Relaxed structures: C2/m Nb2Se(100) on F-43m CuI(110)

3 cells of Nb2Se(100) on 4 of CuI(110), with [010] along [1-1-1]; the film is strained by +5.0% and +0.9% in the plane and −2.6% along its normal. The learned potential PET-MAD placed the film on the substrate, for up to three pairs of terminations. DFT then relaxed up to 6 Å on each side of the interface, with the rest of the substrate held and the rest of the film rigid, and the same atoms of each slab alone.

The strained slab of C2/m Nb2Se(100) alone (48 Nb and 24 Se atoms), relaxed in r2SCAN+rVV10:
72
Lattice="8.4643 5.9851 0 -8.4643 5.9851 0 0 0 25.6" pbc="T T F"
Se -1.331 3.198 6.966
Se 1.49 5.193 6.966
Se 4.311 7.188 6.966
Nb -3.92 3.874 7.189
Nb -1.099 5.869 7.189
Nb 1.723 7.864 7.189
Nb -6.616 4.704 7.445
Nb -3.794 6.699 7.445
Nb -0.973 8.694 7.445
Se 2.028 1.471 7.791
Se 4.849 3.466 7.791
Se 7.671 5.461 7.791
Nb 0.586 3.473 8.871
Nb 3.408 5.468 8.871
Nb 6.229 7.463 8.871
Nb -2.304 4.569 9.288
Nb 0.518 6.564 9.288
Nb 3.339 8.559 9.288
Nb -5.089 5.549 9.514
Nb -2.267 7.544 9.514
Nb 0.554 9.539 9.514
Nb 0.494 0.646 9.798
Nb 3.316 2.641 9.798
Nb 6.137 4.636 9.798
Se -0.953 2.65 10.827
Se 1.869 4.645 10.827
Se 4.69 6.64 10.827
Nb -3.578 3.328 11.616
Nb -0.757 5.323 11.616
Nb -3.52 6.347 11.647
Nb 2.065 7.318 11.616
Nb -0.698 8.342 11.647
Nb 2.123 10.338 11.647
Se -6.114 7.006 11.767
Se -3.292 9.001 11.767
Se -0.471 10.996 11.767
Se -2.544 1.888 13.83
Se 0.277 3.883 13.83
Se 3.099 5.878 13.83
Nb -2.312 4.541 13.955
Nb -5.078 5.568 13.99
Nb 0.509 6.536 13.955
Nb -2.256 7.563 13.99
Nb 3.331 8.531 13.955
Nb 0.565 9.558 13.99
Se -7.71 6.241 14.776
Se -4.888 8.236 14.776
Se -2.067 10.231 14.776
Nb -0.682 2.261 15.777
Nb 2.14 4.256 15.777
Nb 4.961 6.251 15.777
Nb -3.543 3.317 16.061
Nb -0.722 5.312 16.061
Nb 2.1 7.307 16.061
Nb -3.513 6.311 16.307
Nb -0.691 8.306 16.307
Nb 2.13 10.301 16.307
Nb -6.389 7.365 16.738
Nb -3.568 9.36 16.738
Nb -0.746 11.355 16.738
Se 0.648 3.378 17.807
Se 3.469 5.373 17.807
Se 6.291 7.369 17.807
Nb -1.982 4.107 18.151
Nb 0.84 6.102 18.151
Nb 3.661 8.097 18.151
Nb -4.681 4.955 18.433
Nb -1.86 6.95 18.433
Nb 0.962 8.945 18.433
Se -7.288 5.636 18.632
Se -4.466 7.631 18.632
Se -1.645 9.626 18.632
